Relaxed structures: I4/mmm In(001) on I4/mmm Gd2BiO2(103)

10 cells of In(001) on 3 of Gd2BiO2(103), with [1-10] along [3-1-1]; the film is strained by −1.7% and −3.4% in the plane and +5.6% along its normal. The learned potential PET-MAD placed the film on the substrate, for up to three pairs of terminations. DFT then relaxed up to 6 Å on each side of the interface, with the rest of the substrate held and the rest of the film rigid, and the same atoms of each slab alone.

The interface (Bi12Gd24In50O24), relaxed in r2SCAN+rVV10:
110
Lattice="1.941 8.919 0 -11.6463 0 0 0 0 35.84" pbc="T T F"
O -7.765 3.682 6.834
O -3.883 3.682 6.834
O -0.001 3.682 6.834
Gd -9.711 4.493 7.522
Gd -5.829 4.493 7.522
Gd -1.947 4.493 7.522
Bi -7.779 7.454 7.637
Bi -3.897 7.454 7.637
Bi -0.014 7.454 7.637
Gd -7.767 1.632 7.678
Gd -3.885 1.632 7.678
Gd -0.003 1.632 7.678
O -9.707 2.448 8.309
O -5.825 2.448 8.309
O -1.943 2.448 8.309
O -7.766 1.285 9.815
O -3.883 1.285 9.815
O -0.001 1.285 9.815
Gd -9.708 2.098 10.546
Gd -5.826 2.098 10.546
Gd -1.944 2.098 10.546
Bi -7.762 5.048 10.496
Bi -3.88 5.048 10.496
Bi 0.002 5.048 10.496
Gd -9.707 8.075 10.504
Gd -5.826 8.075 10.504
Gd -1.943 8.075 10.504
O -9.707 0 11.22
O -5.825 0 11.22
O -1.943 0 11.22
O -9.703 7.617 12.703
O -5.82 7.633 12.706
O -1.938 7.629 12.706
Bi 0.002 2.547 13.424
Bi -7.783 2.587 13.358
Bi -3.842 2.595 13.357
Gd -9.703 5.494 13.433
Gd -5.815 5.511 13.413
Gd -1.933 5.505 13.437
Gd -7.765 8.474 13.447
Gd -3.878 8.492 13.444
Gd 0.007 8.478 13.437
O -7.763 6.34 14.182
O 0.007 6.349 14.193
O -3.872 6.364 14.184
O -5.803 5.069 15.624
O -9.701 5.054 15.663
O -1.936 5.081 15.665
Gd -5.788 2.909 16.199
Bi -7.793 0.013 16.328
Bi -3.813 0.073 16.271
Bi -0.015 0.06 16.297
Gd -9.687 2.91 16.296
Gd -1.949 2.944 16.337
Gd -7.743 5.849 16.381
Gd -3.88 5.937 16.379
Gd 0.009 5.897 16.392
O -7.719 3.658 16.982
O -3.901 3.759 17.048
O 0.013 3.722 17.085
In -3.61 8.855 18.887
In -9.773 0.677 19.05
In -6.045 6.82 19.245
In 1.047 7.791 19.16
In -7.206 2.689 19.254
In -4.348 4.061 19.327
In -2.548 1.494 19.427
In 0.038 3.382 19.369
In -1.806 6.114 19.438
In -8.987 5.203 19.649
In -7.529 0.235 21.514
In -8.283 7.506 21.638
In -1.21 8.249 21.646
In -0.388 1.088 21.777
In -4.876 1.91 21.795
In -3.917 6.515 21.804
In -9.347 2.789 21.863
In -2.182 3.777 21.875
In -6.604 4.69 21.876
In 0.534 5.618 21.904
In -9.979 0.498 24.338
In -2.797 1.39 24.338
In -7.261 2.282 24.338
In -0.079 3.174 24.338
In -4.544 4.066 24.338
In -9.008 4.958 24.338
In -1.826 5.849 24.338
In -6.291 6.741 24.338
In 0.891 7.633 24.338
In -3.573 8.525 24.338
In -7.747 0.046 26.784
In -0.565 0.938 26.784
In -5.029 1.829 26.784
In -9.493 2.721 26.784
In -2.312 3.613 26.784
In -6.776 4.505 26.784
In 0.406 5.397 26.784
In -4.059 6.289 26.784
In -8.523 7.181 26.784
In -1.341 8.073 26.784
In -9.979 0.496 29.233
In -2.797 1.388 29.233
In -7.261 2.28 29.233
In -0.079 3.172 29.233
In -4.544 4.064 29.233
In -9.008 4.956 29.233
In -1.826 5.848 29.233
In -6.291 6.739 29.233
In 0.891 7.631 29.233
In -3.573 8.523 29.233

The strained slab of I4/mmm In(001) alone (In50), relaxed in r2SCAN+rVV10:
50
Lattice="1.941 8.919 0 -11.6463 0 0 0 0 23.04" pbc="T T F"
In -9.821 0.649 6.644
In -2.646 1.54 6.633
In -7.106 2.438 6.649
In 0.075 3.317 6.638
In -4.38 4.225 6.639
In -8.848 5.103 6.646
In -1.664 5.999 6.634
In -6.135 6.892 6.638
In 1.043 7.779 6.633
In -3.42 8.68 6.627
In -7.59 0.197 9.091
In -0.419 1.085 9.082
In -4.873 1.984 9.082
In -9.343 2.874 9.096
In -2.157 3.765 9.089
In -6.615 4.665 9.094
In 0.558 5.549 9.085
In -3.899 6.45 9.085
In -8.372 7.337 9.083
In -1.192 8.225 9.086
In -9.826 0.657 11.519
In -2.644 1.549 11.519
In -7.109 2.441 11.519
In 0.073 3.333 11.519
In -4.391 4.225 11.519
In -8.856 5.117 11.519
In -1.674 6.008 11.519
In -6.138 6.9 11.519
In 1.044 7.792 11.519
In -3.421 8.684 11.519
In -7.594 0.205 13.964
In -0.412 1.096 13.964
In -4.876 1.988 13.964
In -9.341 2.88 13.964
In -2.159 3.772 13.964
In -6.623 4.664 13.964
In 0.558 5.556 13.964
In -3.906 6.448 13.964
In -8.37 7.34 13.964
In -1.189 8.232 13.964
In -9.826 0.655 16.413
In -2.644 1.547 16.413
In -7.109 2.439 16.413
In 0.073 3.331 16.413
In -4.391 4.223 16.413
In -8.856 5.114 16.413
In -1.674 6.006 16.413
In -6.138 6.898 16.413
In 1.044 7.79 16.413
In -3.421 8.682 16.413
